Relaxed structures from a DFT study of interstitial Ni at the Si core of the basal 30° Shockley partial in SiC (P63mc)

They can include metastable forms and reference structures, such as a clean host or a free molecule. Learned potentials proposed many of the starting structures, and made any amorphous part.

The defect in the perfect supercell (C448NiSi448, charge +2, net moment 1 μB), relaxed in r2SCAN:
897
Lattice="18.6574 -20.1532 -1.5388 18.6574 20.1532 1.5388 0 0 12.3107" pbc="T T T"
Si 17.755 -17.62 0.037
C 17.764 -15.733 0.008
Si 15.983 -15.108 0.003
Si 21.333 -15.094 0.014
C 15.99 -13.223 0.001
C 21.326 -13.217 0.003
Si 14.21 -12.592 0.001
Si 19.546 -12.587 0.003
Si 24.881 -12.591 0.002
C 14.214 -10.7 0
C 19.546 -10.697 0.001
C 24.878 -10.699 0.001
Si 10.66 -10.077 0.001
Si 15.99 -10.074 0.001
Si 21.324 -10.072 0.001
Si 26.655 -10.075 0.001
C 10.661 -8.189 0
C 15.992 -8.187 0
C 21.323 -8.186 0
C 26.653 -8.188 0
Si 7.109 -7.561 0.001
Si 12.438 -7.557 0.001
Si 17.768 -7.555 0.001
Si 23.1 -7.555 0.001
Si 28.43 -7.558 0.001
C 7.11 -5.666 0
C 12.439 -5.663 0
C 17.769 -5.662 0
C 23.099 -5.662 0
C 28.429 -5.664 0
Si 5.334 -5.047 0
Si 10.663 -5.04 0
Si 15.992 -5.038 0
Si 21.322 -5.037 0
Si 26.652 -5.039 0
Si 31.981 -5.043 0
C 5.335 -3.156 0.001
C 10.663 -3.151 0
C 15.993 -3.151 0
C 21.322 -3.15 0
C 26.651 -3.151 0
C 31.98 -3.153 0.001
Si 3.561 -2.539 0.006
Si 8.888 -2.521 0
Si 14.216 -2.519 0
Si 19.545 -2.519 0
Si 24.874 -2.519 0
Si 30.202 -2.522 0.001
C 3.57 -0.639 0.016
C 8.888 -0.626 0.001
C 14.217 -0.625 0
C 19.545 -0.625 0
C 24.874 -0.625 0
C 30.202 -0.626 0.001
C 35.512 -0.644 0.005
Si 5.35 -0.003 0.007
Si 10.667 -0.001 0.001
Si 15.994 -0.001 0.001
Si 21.322 -0.001 0.001
Si 26.649 -0.001 0.001
Si 31.974 -0.004 0.002
C 18.659 -18.265 1.55
C 15.099 -15.738 1.54
C 20.435 -15.735 1.54
Si 18.656 -15.105 1.543
C 13.324 -13.226 1.539
C 18.658 -13.221 1.54
C 23.991 -13.224 1.54
Si 16.878 -12.59 1.54
Si 22.216 -12.586 1.542
C 11.549 -10.701 1.539
C 16.88 -10.699 1.539
C 22.213 -10.696 1.54
Si 13.325 -10.075 1.54
Si 18.657 -10.072 1.54
Si 23.991 -10.073 1.54
C 7.996 -8.19 1.539
C 13.326 -8.188 1.539
C 18.657 -8.187 1.539
C 23.988 -8.187 1.539
C 29.318 -8.19 1.539
Si 9.773 -7.558 1.54
Si 15.103 -7.556 1.54
Si 20.434 -7.554 1.539
Si 25.765 -7.556 1.54
C 9.774 -5.664 1.539
C 15.104 -5.663 1.539
C 20.434 -5.662 1.539
C 25.764 -5.663 1.539
C 31.093 -5.665 1.539
Si 7.998 -5.042 1.539
Si 13.327 -5.039 1.539
Si 18.657 -5.038 1.538
Si 23.987 -5.038 1.539
Si 29.316 -5.041 1.539
C 7.999 -3.152 1.539
C 13.328 -3.151 1.539
C 18.657 -3.15 1.539
C 23.987 -3.15 1.539
C 29.316 -3.152 1.54
Si 6.225 -2.524 1.541
Si 11.552 -2.52 1.539
Si 16.881 -2.519 1.539
Si 22.21 -2.519 1.539
Si 27.538 -2.52 1.539
Si 32.866 -2.524 1.54
C 6.227 -0.627 1.543
C 11.553 -0.626 1.539
C 16.881 -0.625 1.539
C 22.21 -0.625 1.539
C 27.538 -0.626 1.54
C 32.864 -0.627 1.542
Si 2.669 -0.009 1.544
Si 8.006 -0.002 1.542
Si 13.331 -0.001 1.539
Si 18.658 -0.001 1.54
Si 23.986 -0.001 1.54
Si 29.312 -0.002 1.54
Si 34.633 -0.004 1.547
C 8.006 1.887 1.543
C 13.33 1.887 1.539
C 18.658 1.887 1.539
C 23.986 1.887 1.539
C 29.312 1.887 1.54
C 34.641 1.888 1.542
Si 4.464 2.524 1.549
Si 9.783 2.519 1.541
Si 15.107 2.519 1.539
Si 20.434 2.518 1.539
Si 25.762 2.519 1.539
Si 31.084 2.52 1.542
C 4.446 4.418 1.54
C 9.777 4.413 1.54
C 15.105 4.412 1.539
C 20.434 4.412 1.539
C 25.763 4.413 1.539
C 31.091 4.414 1.54
Si 8.003 5.04 1.541
Si 13.329 5.037 1.539
Si 18.657 5.036 1.538
Si 23.985 5.037 1.539
Si 29.313 5.039 1.539
C 7.999 6.927 1.54
C 13.328 6.925 1.539
C 18.658 6.924 1.539
C 23.987 6.925 1.539
C 29.316 6.926 1.54
Si 11.552 7.557 1.539
Si 16.881 7.555 1.539
Si 22.21 7.555 1.539
Si 27.539 7.557 1.539
C 16.88 9.449 1.539
C 22.211 9.45 1.539
C 11.55 9.451 1.539
C 27.541 9.451 1.54
Si 13.327 10.074 1.54
Si 18.658 10.071 1.54
Si 23.988 10.073 1.54
C 13.325 11.962 1.539
C 18.657 11.96 1.539
C 23.989 11.962 1.539
Si 15.102 12.59 1.54
Si 20.434 12.589 1.54
C 15.101 14.485 1.54
C 20.434 14.485 1.539
Si 18.655 15.1 1.541
C 18.653 16.992 1.542
Si 16.869 17.612 1.54
Si 20.435 -17.628 1.554
C 0.895 -0.641 1.558
C 2.679 1.885 1.56
Si 18.617 20.088 1.601
Si 17.762 -17.63 3.077
C 17.766 -15.736 3.077
Si 15.987 -15.11 3.077
Si 21.328 -15.108 3.077
C 15.99 -13.225 3.078
C 21.325 -13.222 3.078
Si 14.212 -12.593 3.078
Si 19.547 -12.587 3.077
Si 24.881 -12.592 3.078
C 14.214 -10.7 3.078
C 19.547 -10.697 3.078
C 24.878 -10.699 3.078
Si 10.66 -10.077 3.079
Si 15.99 -10.074 3.078
Si 21.324 -10.071 3.078
Si 26.655 -10.075 3.078
C 10.661 -8.189 3.078
C 15.992 -8.187 3.078
C 21.323 -8.186 3.078
C 26.653 -8.188 3.078
Si 7.108 -7.56 3.078
Si 12.438 -7.557 3.078
Si 17.768 -7.555 3.078
Si 23.1 -7.555 3.078
Si 28.43 -7.558 3.078
C 7.109 -5.665 3.078
C 12.439 -5.663 3.078
C 17.769 -5.662 3.078
C 23.099 -5.662 3.078
C 28.428 -5.664 3.078
Si 5.333 -5.044 3.078
Si 10.663 -5.04 3.078
Si 15.992 -5.038 3.077
Si 21.322 -5.037 3.077
Si 26.651 -5.039 3.078
Si 31.98 -5.043 3.078
C 5.333 -3.153 3.078
C 10.664 -3.152 3.078
C 15.993 -3.151 3.078
C 21.322 -3.15 3.078
C 26.651 -3.151 3.078
C 31.98 -3.153 3.079
Si 3.558 -2.526 3.079
Si 8.889 -2.522 3.078
Si 14.216 -2.519 3.078
Si 19.545 -2.519 3.077
Si 24.874 -2.519 3.078
Si 30.202 -2.521 3.078
C 3.558 -0.627 3.079
C 8.89 -0.626 3.079
C 14.217 -0.625 3.078
C 19.545 -0.625 3.078
C 24.874 -0.625 3.078
C 30.202 -0.626 3.079
C 35.536 -0.627 3.078
Si 5.338 -0.003 3.08
Si 10.668 -0.002 3.079
Si 15.994 -0.001 3.078
Si 21.322 -0.001 3.078
Si 26.649 -0.001 3.078
Si 31.975 -0.003 3.08
C 5.34 1.887 3.083
C 10.667 1.887 3.079
C 15.994 1.887 3.078
C 21.322 1.887 3.078
C 26.649 1.887 3.078
C 31.977 1.887 3.079
Si 7.119 2.52 3.081
Si 12.444 2.519 3.079
Si 17.771 2.518 3.078
Si 23.098 2.519 3.078
Si 28.424 2.519 3.079
Si 33.749 2.522 3.083
C 7.112 4.414 3.079
C 12.441 4.413 3.078
C 17.77 4.412 3.078
C 23.099 4.412 3.078
C 28.427 4.413 3.078
Si 5.339 5.043 3.081
Si 10.666 5.038 3.078
Si 15.993 5.036 3.077
Si 21.322 5.036 3.077
Si 26.649 5.038 3.078
Si 31.977 5.041 3.078
C 10.663 6.926 3.078
C 15.993 6.924 3.078
C 21.322 6.924 3.078
C 26.652 6.925 3.078
Si 8.888 7.559 3.078
Si 14.216 7.556 3.078
Si 19.545 7.555 3.078
Si 24.875 7.556 3.078
Si 30.203 7.559 3.078
C 14.215 9.45 3.078
C 19.546 9.449 3.078
C 8.885 9.452 3.078
C 24.876 9.45 3.078
Si 10.663 10.076 3.078
Si 15.992 10.072 3.079
Si 21.323 10.072 3.079
Si 26.653 10.075 3.079
C 15.991 11.961 3.078
C 21.323 11.961 3.078
Si 12.437 12.593 3.078
Si 17.768 12.588 3.079
Si 23.101 12.591 3.079
C 17.766 14.484 3.079
C 23.101 14.486 3.078
Si 15.988 15.105 3.079
Si 21.324 15.103 3.079
C 15.987 16.995 3.081
C 21.325 16.994 3.08
Si 19.548 17.613 3.084
C 18.658 -18.265 4.606
Si 20.434 -17.627 4.602
C 15.098 -15.738 4.615
C 20.434 -15.734 4.615
Si 18.656 -15.104 4.611
C 13.324 -13.226 4.617
C 18.658 -13.221 4.615
C 23.991 -13.224 4.616
Si 16.878 -12.59 4.615
Si 22.216 -12.586 4.613
C 11.549 -10.701 4.617
C 16.88 -10.699 4.617
C 22.213 -10.696 4.616
Si 13.325 -10.075 4.617
Si 18.657 -10.072 4.617
Si 23.991 -10.073 4.617
C 7.996 -8.19 4.617
C 13.326 -8.188 4.617
C 18.657 -8.187 4.617
C 23.988 -8.187 4.617
C 29.318 -8.19 4.617
Si 9.773 -7.558 4.617
Si 15.103 -7.556 4.617
Si 20.434 -7.554 4.617
Si 25.765 -7.556 4.617
C 9.774 -5.664 4.617
C 15.104 -5.663 4.617
C 20.434 -5.662 4.617
C 25.764 -5.663 4.617
C 31.093 -5.665 4.617
Si 7.998 -5.042 4.616
Si 13.327 -5.039 4.616
Si 18.657 -5.038 4.616
Si 23.987 -5.038 4.616
Si 29.316 -5.041 4.616
C 7.999 -3.152 4.617
C 13.328 -3.151 4.617
C 18.657 -3.15 4.617
C 23.987 -3.15 4.617
C 29.315 -3.152 4.617
Si 6.224 -2.523 4.616
Si 11.553 -2.52 4.617
Si 16.881 -2.519 4.616
Si 22.21 -2.519 4.616
Si 27.538 -2.52 4.617
Si 32.868 -2.523 4.616
C 0.89 -0.629 4.616
C 6.224 -0.627 4.617
C 11.554 -0.626 4.617
C 16.881 -0.625 4.617
C 22.21 -0.625 4.617
C 27.537 -0.626 4.617
C 32.868 -0.626 4.617
Si 2.668 -0.004 4.617
Si 8.003 -0.002 4.617
Si 13.331 -0.001 4.617
Si 18.658 -0.001 4.617
Si 23.986 -0.001 4.617
Si 29.312 -0.002 4.617
Si 34.642 -0.003 4.616
C 2.671 1.887 4.617
C 8.004 1.887 4.617
C 13.33 1.887 4.617
C 18.658 1.887 4.617
C 23.985 1.887 4.617
C 29.313 1.887 4.617
C 34.645 1.888 4.616
Si 4.45 2.521 4.617
Si 9.781 2.519 4.617
Si 15.107 2.519 4.617
Si 20.434 2.518 4.617
Si 25.761 2.519 4.617
Si 31.086 2.52 4.617
C 4.445 4.415 4.617
C 9.777 4.413 4.617
C 15.105 4.412 4.617
C 20.434 4.412 4.617
C 25.763 4.413 4.617
C 31.091 4.414 4.616
Si 8.002 5.04 4.617
Si 13.329 5.037 4.616
Si 18.657 5.036 4.616
Si 23.985 5.037 4.616
Si 29.313 5.039 4.616
C 7.999 6.927 4.617
C 13.328 6.925 4.617
C 18.658 6.924 4.617
C 23.987 6.925 4.617
C 29.316 6.926 4.617
Si 11.552 7.557 4.617
Si 16.881 7.555 4.616
Si 22.21 7.555 4.616
Si 27.539 7.557 4.617
C 16.88 9.449 4.617
C 22.211 9.45 4.617
C 11.55 9.451 4.617
C 27.541 9.451 4.617
Si 13.327 10.074 4.617
Si 18.658 10.071 4.617
Si 23.988 10.073 4.617
C 13.326 11.962 4.617
C 18.657 11.96 4.617
C 23.988 11.962 4.617
Si 15.102 12.591 4.617
Si 20.434 12.589 4.617
C 15.101 14.486 4.618
C 20.433 14.485 4.617
Si 18.655 15.104 4.618
C 18.655 16.995 4.619
Si 16.877 17.627 4.617
Si 18.653 20.149 4.627
Si 17.747 -17.618 6.116
C 17.762 -15.732 6.145
Si 21.334 -15.092 6.139
Si 33.746 2.522 6.149
Si 15.982 -15.107 6.151
C 15.989 -13.223 6.155
C 21.325 -13.216 6.152
Si 14.21 -12.591 6.155
Si 19.546 -12.587 6.153
Si 24.881 -12.591 6.154
C 14.214 -10.699 6.156
C 19.546 -10.697 6.155
C 24.878 -10.699 6.155
Si 10.66 -10.077 6.156
Si 15.99 -10.074 6.155
Si 21.324 -10.072 6.155
Si 26.655 -10.076 6.156
C 10.661 -8.189 6.155
C 15.992 -8.187 6.155
C 21.323 -8.187 6.155
C 26.653 -8.188 6.155
Si 7.108 -7.56 6.156
Si 12.438 -7.557 6.156
Si 17.768 -7.555 6.156
Si 23.1 -7.555 6.156
Si 28.43 -7.558 6.156
C 7.109 -5.665 6.155
C 12.439 -5.663 6.155
C 17.769 -5.662 6.155
C 23.099 -5.662 6.155
C 28.429 -5.664 6.156
Si 5.333 -5.044 6.155
Si 10.663 -5.04 6.155
Si 15.992 -5.038 6.155
Si 21.322 -5.037 6.155
Si 26.651 -5.039 6.155
Si 31.98 -5.043 6.155
C 5.333 -3.153 6.155
C 10.664 -3.152 6.155
C 15.993 -3.151 6.156
C 21.322 -3.15 6.156
C 26.651 -3.151 6.156
C 31.98 -3.153 6.154
Si 3.558 -2.526 6.153
Si 8.888 -2.522 6.155
Si 14.216 -2.519 6.155
Si 19.545 -2.519 6.155
Si 24.874 -2.519 6.155
Si 30.202 -2.522 6.155
C 3.558 -0.627 6.155
C 8.889 -0.626 6.155
C 14.217 -0.625 6.156
C 19.545 -0.625 6.156
C 24.874 -0.625 6.156
C 30.201 -0.626 6.155
C 35.535 -0.627 6.155
Si 5.338 -0.004 6.155
Si 10.668 -0.002 6.155
Si 15.994 -0.001 6.156
Si 21.322 -0.001 6.156
Si 26.649 -0.001 6.156
Si 31.974 -0.003 6.153
C 5.341 1.886 6.152
C 10.667 1.887 6.155
C 15.994 1.887 6.156
C 21.322 1.887 6.156
C 26.649 1.887 6.155
C 31.976 1.887 6.154
Si 7.12 2.52 6.154
Si 12.444 2.519 6.156
Si 17.771 2.518 6.156
Si 23.098 2.519 6.156
Si 28.424 2.519 6.155
C 7.112 4.414 6.155
C 12.441 4.413 6.155
C 17.77 4.412 6.155
C 23.099 4.412 6.156
C 28.427 4.413 6.155
Si 5.339 5.043 6.152
Si 10.666 5.038 6.155
Si 15.993 5.036 6.155
Si 21.322 5.036 6.155
Si 26.649 5.038 6.155
Si 31.976 5.041 6.154
C 10.663 6.926 6.156
C 15.993 6.924 6.156
C 21.323 6.924 6.156
C 26.652 6.925 6.156
Si 8.888 7.559 6.155
Si 14.216 7.556 6.155
Si 19.545 7.555 6.155
Si 24.875 7.556 6.155
Si 30.203 7.559 6.155
C 14.215 9.45 6.156
C 19.546 9.449 6.156
C 8.885 9.452 6.156
C 24.876 9.45 6.156
Si 10.663 10.076 6.156
Si 15.992 10.072 6.156
Si 21.323 10.072 6.156
Si 26.653 10.075 6.156
C 15.991 11.96 6.155
C 21.323 11.961 6.155
Si 12.437 12.593 6.156
Si 17.767 12.589 6.156
Si 23.1 12.592 6.156
C 17.766 14.484 6.155
C 23.1 14.488 6.155
Si 15.989 15.108 6.155
Si 21.323 15.107 6.155
C 15.989 16.999 6.155
C 21.323 16.999 6.155
Si 19.546 17.625 6.155
C 18.574 -18.288 7.62
Si 20.532 -17.558 7.634
C 15.099 -15.736 7.693
C 20.44 -15.711 7.686
Si 18.648 -15.103 7.682
C 13.324 -13.225 7.694
C 18.656 -13.223 7.692
C 23.991 -13.223 7.693
Si 16.876 -12.588 7.692
Si 22.216 -12.587 7.693
C 11.548 -10.701 7.695
C 16.88 -10.698 7.694
C 22.212 -10.697 7.694
Si 13.324 -10.074 7.694
Si 18.657 -10.072 7.694
Si 23.99 -10.073 7.695
C 7.996 -8.19 7.694
C 13.326 -8.188 7.694
C 18.657 -8.187 7.694
C 23.988 -8.187 7.694
C 29.318 -8.19 7.694
Si 9.773 -7.558 7.695
Si 15.103 -7.556 7.695
Si 20.434 -7.555 7.695
Si 25.765 -7.556 7.695
C 9.774 -5.664 7.694
C 15.104 -5.663 7.694
C 20.434 -5.662 7.694
C 25.764 -5.663 7.694
C 31.093 -5.665 7.694
Si 7.998 -5.042 7.694
Si 13.327 -5.039 7.694
Si 18.657 -5.038 7.694
Si 23.987 -5.038 7.694
Si 29.316 -5.041 7.694
C 7.999 -3.152 7.694
C 13.328 -3.151 7.694
C 18.658 -3.15 7.694
C 23.987 -3.15 7.695
C 29.316 -3.152 7.694
Si 6.225 -2.524 7.693
Si 11.552 -2.52 7.694
Si 16.881 -2.519 7.694
Si 22.21 -2.519 7.694
Si 27.538 -2.52 7.694
Si 32.865 -2.525 7.692
C 0.896 -0.645 7.672
C 6.227 -0.627 7.692
C 11.553 -0.626 7.694
C 16.881 -0.625 7.695
C 22.21 -0.625 7.695
C 27.538 -0.626 7.695
C 32.862 -0.628 7.691
Si 2.669 -0.011 7.69
Si 8.006 -0.002 7.693
Si 13.331 -0.001 7.695
Si 18.658 -0.001 7.695
Si 23.986 -0.001 7.695
Si 29.312 -0.002 7.694
Si 34.632 -0.006 7.685
C 2.68 1.885 7.671
C 8.004 1.887 7.692
C 13.33 1.887 7.694
C 18.658 1.887 7.694
C 23.986 1.887 7.695
C 29.312 1.887 7.694
C 34.636 1.887 7.689
Si 4.467 2.525 7.686
Si 9.782 2.52 7.694
Si 15.107 2.519 7.695
Si 20.434 2.518 7.695
Si 25.762 2.519 7.695
Si 31.084 2.52 7.692
C 4.446 4.418 7.693
C 9.777 4.413 7.694
C 15.105 4.412 7.694
C 20.434 4.412 7.694
C 25.763 4.413 7.694
C 31.091 4.414 7.694
Si 8.003 5.04 7.693
Si 13.329 5.037 7.694
Si 18.657 5.036 7.694
Si 23.986 5.037 7.694
Si 29.313 5.039 7.694
C 7.998 6.927 7.694
C 13.328 6.925 7.694
C 18.658 6.924 7.694
C 23.987 6.925 7.694
C 29.316 6.926 7.694
Si 11.552 7.557 7.694
Si 16.881 7.555 7.694
Si 22.21 7.555 7.694
Si 27.539 7.557 7.694
C 16.88 9.449 7.694
C 22.211 9.45 7.694
C 11.55 9.451 7.695
C 27.541 9.451 7.695
Si 13.327 10.074 7.695
Si 18.658 10.071 7.695
Si 23.988 10.073 7.695
C 13.325 11.962 7.694
C 18.657 11.96 7.694
C 23.988 11.962 7.694
Si 15.102 12.59 7.694
Si 20.434 12.589 7.694
C 15.1 14.485 7.693
C 20.433 14.485 7.693
Si 18.655 15.103 7.692
C 18.655 16.994 7.691
Si 16.877 17.626 7.693
Si 18.653 20.149 7.683
Ni 19.55 -18.769 9.193
Si 17.666 -17.563 9.249
C 17.76 -15.711 9.233
Si 15.971 -15.095 9.232
Si 21.337 -15.099 9.235
C 15.987 -13.217 9.233
C 21.325 -13.22 9.233
Si 14.208 -12.589 9.233
Si 19.545 -12.589 9.233
Si 24.881 -12.591 9.233
C 14.213 -10.698 9.233
C 19.546 -10.699 9.233
C 24.877 -10.699 9.233
Si 10.66 -10.077 9.234
Si 15.99 -10.073 9.234
Si 21.323 -10.072 9.234
Si 26.655 -10.076 9.234
C 10.661 -8.189 9.233
C 15.992 -8.187 9.233
C 21.322 -8.187 9.233
C 26.653 -8.188 9.233
Si 7.109 -7.561 9.233
Si 12.438 -7.557 9.234
Si 17.768 -7.555 9.233
Si 23.1 -7.555 9.234
Si 28.43 -7.558 9.234
C 7.11 -5.666 9.233
C 12.439 -5.663 9.233
C 17.769 -5.662 9.233
C 23.099 -5.662 9.233
C 28.429 -5.664 9.233
Si 5.334 -5.047 9.232
Si 10.663 -5.04 9.233
Si 15.992 -5.038 9.233
Si 21.322 -5.038 9.233
Si 26.651 -5.039 9.233
Si 31.981 -5.044 9.232
C 5.335 -3.156 9.232
C 10.663 -3.151 9.233
C 15.993 -3.151 9.233
C 21.322 -3.15 9.233
C 26.651 -3.151 9.233
C 31.98 -3.153 9.233
Si 3.561 -2.539 9.227
Si 8.888 -2.521 9.233
Si 14.216 -2.519 9.233
Si 19.545 -2.519 9.233
Si 24.874 -2.519 9.233
Si 30.202 -2.522 9.233
C 3.57 -0.64 9.218
C 8.888 -0.626 9.233
C 14.217 -0.625 9.233
C 19.546 -0.625 9.233
C 24.874 -0.625 9.233
C 30.202 -0.626 9.233
C 35.507 -0.649 9.227
Si 5.35 -0.004 9.229
Si 10.667 -0.002 9.233
Si 15.994 -0.001 9.234
Si 21.322 -0.001 9.234
Si 26.649 -0.001 9.234
Si 31.974 -0.003 9.232
C 5.344 1.888 9.229
C 10.666 1.887 9.233
C 15.993 1.887 9.233
C 21.322 1.887 9.233
C 26.65 1.887 9.233
C 31.972 1.886 9.23
Si 7.126 2.522 9.231
Si 12.444 2.519 9.233
Si 17.77 2.518 9.234
Si 23.098 2.519 9.234
Si 28.425 2.519 9.233
Si 33.738 2.523 9.223
C 7.114 4.415 9.232
C 12.441 4.413 9.233
C 17.77 4.412 9.233
C 23.099 4.412 9.233
C 28.427 4.413 9.233
Si 5.342 5.047 9.23
Si 10.666 5.038 9.233
Si 15.993 5.036 9.233
Si 21.322 5.036 9.233
Si 26.649 5.037 9.233
Si 31.975 5.041 9.232
C 10.663 6.926 9.233
C 15.993 6.924 9.233
C 21.323 6.924 9.233
C 26.652 6.925 9.233
Si 8.888 7.559 9.233
Si 14.216 7.556 9.233
Si 19.545 7.555 9.233
Si 24.875 7.556 9.233
Si 30.203 7.559 9.233
C 14.215 9.45 9.233
C 19.546 9.449 9.233
C 8.885 9.452 9.233
C 24.876 9.45 9.233
Si 10.662 10.075 9.234
Si 15.992 10.072 9.233
Si 21.323 10.072 9.234
Si 26.653 10.075 9.234
C 15.991 11.96 9.233
C 21.323 11.961 9.233
Si 12.437 12.593 9.233
Si 17.768 12.588 9.233
Si 23.101 12.59 9.233
C 17.766 14.483 9.231
C 23.101 14.486 9.233
Si 15.988 15.104 9.23
Si 21.324 15.102 9.231
C 15.986 16.994 9.229
C 21.325 16.992 9.23
Si 19.549 17.61 9.224
Si 18.612 20.075 10.704
C 18.605 -18.271 10.839
Si 20.495 -17.565 10.842
C 15.099 -15.737 10.773
C 20.439 -15.713 10.78
Si 18.65 -15.1 10.782
C 13.324 -13.225 10.772
C 18.656 -13.221 10.774
C 23.991 -13.222 10.773
Si 16.876 -12.588 10.773
Si 22.216 -12.587 10.774
C 11.548 -10.701 10.772
C 16.88 -10.698 10.772
C 22.212 -10.697 10.772
Si 13.324 -10.075 10.773
Si 18.657 -10.072 10.773
Si 23.99 -10.073 10.773
C 7.996 -8.19 10.772
C 13.326 -8.188 10.772
C 18.657 -8.187 10.772
C 23.988 -8.187 10.772
C 29.318 -8.19 10.772
Si 9.773 -7.559 10.772
Si 15.103 -7.556 10.773
Si 20.434 -7.555 10.773
Si 25.765 -7.556 10.773
C 9.774 -5.664 10.772
C 15.104 -5.662 10.772
C 20.434 -5.662 10.772
C 25.764 -5.663 10.772
C 31.094 -5.665 10.772
Si 7.998 -5.042 10.772
Si 13.327 -5.039 10.772
Si 18.657 -5.038 10.771
Si 23.987 -5.038 10.772
Si 29.316 -5.041 10.772
C 7.999 -3.152 10.772
C 13.328 -3.151 10.772
C 18.657 -3.15 10.772
C 23.987 -3.15 10.772
C 29.316 -3.152 10.772
Si 6.224 -2.525 10.772
Si 11.552 -2.52 10.772
Si 16.881 -2.519 10.772
Si 22.21 -2.519 10.772
Si 27.538 -2.52 10.772
Si 32.865 -2.526 10.772
C 0.877 -0.681 10.773
C 6.224 -0.626 10.772
C 11.553 -0.626 10.772
C 16.881 -0.625 10.772
C 22.21 -0.625 10.772
C 27.538 -0.626 10.772
C 32.864 -0.628 10.772
Si 2.743 -0.059 10.772
Si 8.005 -0.002 10.773
Si 13.33 -0.001 10.772
Si 18.658 -0.001 10.773
Si 23.986 -0.001 10.773
Si 29.313 -0.002 10.773
Si 34.635 -0.011 10.772
C 2.764 1.901 10.778
C 8.003 1.888 10.773
C 13.329 1.887 10.772
C 18.658 1.887 10.772
C 23.986 1.887 10.772
C 29.313 1.887 10.772
C 34.609 1.883 10.772
Si 4.5 2.536 10.779
Si 9.782 2.519 10.773
Si 15.107 2.519 10.772
Si 20.434 2.518 10.773
Si 25.762 2.519 10.773
Si 31.086 2.52 10.772
C 4.455 4.421 10.773
C 9.777 4.413 10.772
C 15.105 4.412 10.772
C 20.434 4.412 10.772
C 25.763 4.413 10.772
C 31.092 4.414 10.772
Si 8.003 5.041 10.772
Si 13.329 5.037 10.772
Si 18.657 5.036 10.771
Si 23.986 5.037 10.772
Si 29.313 5.039 10.772
C 7.998 6.927 10.772
C 13.328 6.925 10.772
C 18.658 6.924 10.772
C 23.987 6.925 10.772
C 29.317 6.926 10.772
Si 11.552 7.557 10.772
Si 16.881 7.555 10.772
Si 22.21 7.555 10.772
Si 27.539 7.557 10.772
C 16.88 9.449 10.772
C 22.211 9.45 10.772
C 11.55 9.451 10.772
C 27.541 9.451 10.772
Si 13.327 10.073 10.773
Si 18.657 10.071 10.772
Si 23.988 10.073 10.773
C 13.325 11.962 10.772
C 18.657 11.96 10.772
C 23.989 11.961 10.772
Si 15.102 12.59 10.772
Si 20.434 12.588 10.772
C 15.101 14.485 10.771
C 20.434 14.485 10.771
Si 18.655 15.1 10.769
C 18.653 16.992 10.768
Si 16.866 17.608 10.77
C 5.35 1.888 12.32
C 10.666 1.887 12.311
C 15.993 1.887 12.311
C 21.322 1.887 12.311
C 26.65 1.887 12.311
C 31.972 1.886 12.314
Si 7.128 2.521 12.317
Si 12.444 2.519 12.311
Si 17.77 2.518 12.311
Si 23.098 2.519 12.311
Si 28.424 2.519 12.312
Si 33.738 2.523 12.322
C 7.114 4.415 12.312
C 12.441 4.413 12.311
C 17.77 4.412 12.311
C 23.099 4.412 12.311
C 28.427 4.413 12.311
Si 5.342 5.047 12.316
Si 10.666 5.038 12.311
Si 15.993 5.036 12.31
Si 21.322 5.036 12.31
Si 26.649 5.037 12.311
Si 31.975 5.041 12.311
C 10.663 6.926 12.311
C 15.993 6.924 12.311
C 21.323 6.925 12.311
C 26.652 6.925 12.311
Si 8.888 7.559 12.311
Si 14.216 7.556 12.311
Si 19.545 7.555 12.31
Si 24.875 7.556 12.311
Si 30.203 7.559 12.311
C 14.215 9.45 12.311
C 19.546 9.449 12.311
C 8.885 9.452 12.311
C 24.876 9.45 12.311
Si 10.662 10.075 12.311
Si 15.992 10.072 12.311
Si 21.323 10.072 12.311
Si 26.653 10.074 12.312
C 15.991 11.961 12.311
C 21.323 11.961 12.311
Si 12.437 12.593 12.311
Si 17.768 12.588 12.311
Si 23.101 12.59 12.311
C 17.767 14.484 12.311
C 23.102 14.485 12.311
Si 15.987 15.101 12.311
Si 21.325 15.101 12.31
C 15.985 16.99 12.311
C 21.327 16.994 12.311
Si 19.545 17.597 12.31
